Relaxed surfaces of VAsO5 (P21/c)

Miller indices refer to the conventional cell with roughly a = 8.8 Å, b = 9.0 Å, c = 9.2 Å, beta = 92.6°. A slab's termination, or an adsorbate's site, needn't be the most stable one. Unless it was free, the lattice is the bulk crystal's, which may come from another functional.

A (001) slab (16 As, 80 O and 16 V atoms), relaxed in r2SCAN+rVV10:
112
Lattice="8.8209 0 0 0 8.9742 0 0 0 34.1326" pbc="T T F"
O 8.298 6.827 7.27
O 3.874 2.491 7.593
O 6.964 5.175 8.826
V 8.233 6.64 8.804
O 5.323 0.972 9.101
V 3.889 2.164 9.107
O 0.732 5.297 9.058
O 2.789 0.623 9.339
O 6.806 7.743 9.298
O 0.614 7.991 9.38
O 2.359 3.13 9.689
O 5.02 3.429 9.937
As 1.799 4.627 10.159
As 6.183 4.602 10.197
O 3.14 5.655 10.216
As 6.098 8.952 10.216
As 1.674 8.858 10.344
O 7.255 0.959 10.936
O 5.515 5.924 10.974
O 0.92 1.04 11.316
O 7.359 4.023 11.281
O 4.955 8.346 11.305
V 3.945 6.757 11.456
O 2.405 7.814 11.454
O 8.27 6.545 11.601
O 1.088 4.42 11.673
V 8.349 5.177 12.385
V 8.309 0.997 12.509
O 3.572 1.582 12.489
O 3.8 6.18 12.914
O 8.463 2.436 13.125
O 6.699 0.404 13.267
O 5.184 3.31 13.549
O 6.881 5.366 13.543
O 0.385 8.791 13.619
V 3.685 2.248 13.901
O 2.696 3.82 13.938
O 0.574 5.525 13.915
As 6.006 4.371 14.573
O 2.801 7.904 14.554
O 5.392 7.544 14.714
As 1.55 0.011 14.839
As 6.007 0.126 14.76
O 2.19 1.552 14.817
As 1.593 4.63 14.906
O 4.742 1.207 15.045
O 7.02 3.403 15.512
O 4.938 5.202 15.567
V 3.898 6.785 15.577
O 0.737 3.59 15.907
O 2.397 5.707 15.915
O 7.174 0.302 15.963
O 0.857 8.747 16.337
O 7.926 6.67 16.425
O 3.985 7.438 16.995
O 3.367 2.951 17.138
V 8.088 3.598 17.05
V 8.084 8.085 17.082
O 8.246 2.183 17.708
O 6.495 4.26 17.795
O 4.955 1.22 18.217
O 0.178 4.789 18.17
O 6.615 8.077 18.226
O 2.414 0.715 18.565
V 3.454 2.298 18.555
O 0.331 7.89 18.621
O 2.609 5.694 19.087
As 5.759 0.143 19.226
As 5.802 4.498 19.293
O 5.162 6.039 19.315
O 1.96 3.057 19.418
As 1.345 4.613 19.373
O 4.55 3.417 19.579
As 1.346 8.858 19.559
O 6.777 1.038 20.218
V 3.667 6.735 20.232
O 4.656 8.307 20.195
O 6.966 4.304 20.514
O 0.471 0.879 20.59
O 2.167 7.797 20.584
O 0.652 4.891 20.866
O 7.709 6.923 21.007
O 3.551 1.693 21.218
V 7.863 5.484 21.624
O 3.78 6.069 21.644
V 7.823 0.69 21.748
O 7.903 2.058 22.532
O 6.264 8.907 22.459
V 3.407 2.27 22.677
O 4.947 3.327 22.679
O 2.397 3.859 22.828
O 6.431 5.527 22.817
O 8.813 8.511 22.852
O 1.837 1.437 23.159
O 0.097 5.447 23.197
As 5.678 4.371 23.789
As 1.169 0.115 23.935
O 4.211 1.168 23.917
As 1.253 4.465 23.917
As 5.552 0.14 23.974
O 2.331 7.916 24.196
O 4.993 7.617 24.443
O 0.546 3.256 24.835
O 6.737 3.504 24.752
O 4.562 5.11 24.794
O 2.029 5.459 25.031
V 3.462 6.651 25.026
O 6.62 0.81 25.075
O 0.387 0.688 25.307
V 7.939 2.153 25.328
O 3.477 6.978 26.54
O 7.875 2.34 26.863
